Relaxed structures: V4AgAuS8

Hydrostatic pressure was applied to V4AgAuS8. The atoms and the lattice relaxed at each pressure.

V4AgAuS8 (Cm), relaxed in PBEsol (GPAW):
{"group": "Cm", "cell": {"a": 6.313, "b": 15.053, "c": 6.287, "beta": 119.88}, "sites": [["Ag", "2a", 0.4975, 0.5, 0.0009], ["Au", "2a", 0.0009, 0, 0.4995], ["S", "4b", 0.0004, 0.346, 0.5007], ["S", "4b", 0.0007, 0.1543, 0.0005], ["S", "4b", 0.0009, 0.3479, 0.9997], ["S", "4b", 0.0016, 0.1537, 0.5005], ["V", "4b", 0.1666, 0.2507, 0.3313], ["V", "4b", 0.1694, 0.2497, 0.8364]]}

V4AgAuS8 (Cm), at 1.5 GPa, relaxed in r2SCAN (VASP):
{"group": "Cm", "cell": {"a": 6.366, "b": 14.966, "c": 6.349, "beta": 119.98}, "sites": [["Ag", "2a", 0.004, 0, 0.999], ["Au", "2a", 0.4978, 0.5, 0.4997], ["S", "4b", 0.4978, 0.3463, 0.4993], ["S", "4b", 0.4991, 0.3451, 0.9995], ["S", "4b", 0.4993, 0.151, 0.0007], ["S", "4b", 0.4998, 0.1544, 0.499], ["V", "4b", 0.3294, 0.2503, 0.1612], ["V", "4b", 0.335, 0.2487, 0.6715]]}

V4AgAuS8 (Cm), at 1.5 GPa, relaxed in PBEsol (GPAW):
{"group": "Cm", "cell": {"a": 6.263, "b": 14.972, "c": 6.24, "beta": 119.89}, "sites": [["Ag", "2a", 0.4997, 0.5, 0.9983], ["Au", "2a", 0.4979, 0.5, 0.4996], ["S", "4b", 0.0005, 0.3476, 0.4997], ["S", "4b", 0.4982, 0.3463, 0.4993], ["S", "4b", 0.499, 0.3459, 0.9994], ["S", "4b", 0.5, 0.1506, 0.0006], ["V", "4b", 0.331, 0.2498, 0.1637], ["V", "4b", 0.3338, 0.2489, 0.6688]]}

V4AgAuS8 (Cm), at 3 GPa, relaxed in r2SCAN (VASP):
{"group": "Cm", "cell": {"a": 6.321, "b": 14.884, "c": 6.305, "beta": 119.98}, "sites": [["Ag", "2a", 0.0016, 0, 0.9985], ["Au", "2a", 0.497, 0.5, 0.4991], ["S", "4b", 0, 0.3504, 0.001], ["S", "4b", 0.0004, 0.3471, 0.4993], ["S", "4b", 0.4976, 0.3462, 0.4991], ["S", "4b", 0.4989, 0.3452, 0.9994], ["V", "4b", 0.3296, 0.2499, 0.1612], ["V", "4b", 0.3354, 0.2483, 0.6717]]}

V4AgAuS8 (Cm), at 3 GPa, relaxed in PBEsol (GPAW):
{"group": "Cm", "cell": {"a": 6.217, "b": 14.898, "c": 6.197, "beta": 119.9}, "sites": [["Ag", "2a", 0.0037, 0, 0.0029], ["Au", "2a", 0.0034, 0, 0.5012], ["S", "4b", 0.0012, 0.154, 0.0007], ["S", "4b", 0.0019, 0.1537, 0.5008], ["S", "4b", 0.4987, 0.1509, 0.4998], ["S", "4b", 0.4991, 0.1492, 0.999], ["V", "4b", 0.1658, 0.2514, 0.331], ["V", "4b", 0.1686, 0.2506, 0.8361]]}

V4AgAuS8 (Cm), at 4.5 GPa, relaxed in r2SCAN (VASP):
{"group": "Cm", "cell": {"a": 6.279, "b": 14.809, "c": 6.265, "beta": 119.99}, "sites": [["Ag", "2a", 0.0008, 0, 0.0026], ["Au", "2a", 0.0039, 0, 0.5014], ["S", "4b", 0.0013, 0.1546, 0.0006], ["S", "4b", 0.0025, 0.1539, 0.501], ["S", "4b", 0.499, 0.1516, 0.5003], ["S", "4b", 0.4993, 0.1483, 0.9986], ["V", "4b", 0.1642, 0.252, 0.3279], ["V", "4b", 0.1701, 0.2505, 0.8388]]}

V4AgAuS8 (Cm), at 4.5 GPa, relaxed in PBEsol (GPAW):
{"group": "Cm", "cell": {"a": 6.174, "b": 14.833, "c": 6.157, "beta": 119.91}, "sites": [["Ag", "2a", 0.492, 0.5, 0.9951], ["Au", "2a", 0.4953, 0.5, 0.4981], ["S", "4b", 0.0019, 0.352, 0.0014], ["S", "4b", 0.0022, 0.3505, 0.5007], ["S", "4b", 0.498, 0.3463, 0.4991], ["S", "4b", 0.4987, 0.3462, 0.9993], ["V", "4b", 0.332, 0.249, 0.1643], ["V", "4b", 0.3347, 0.2483, 0.6691]]}
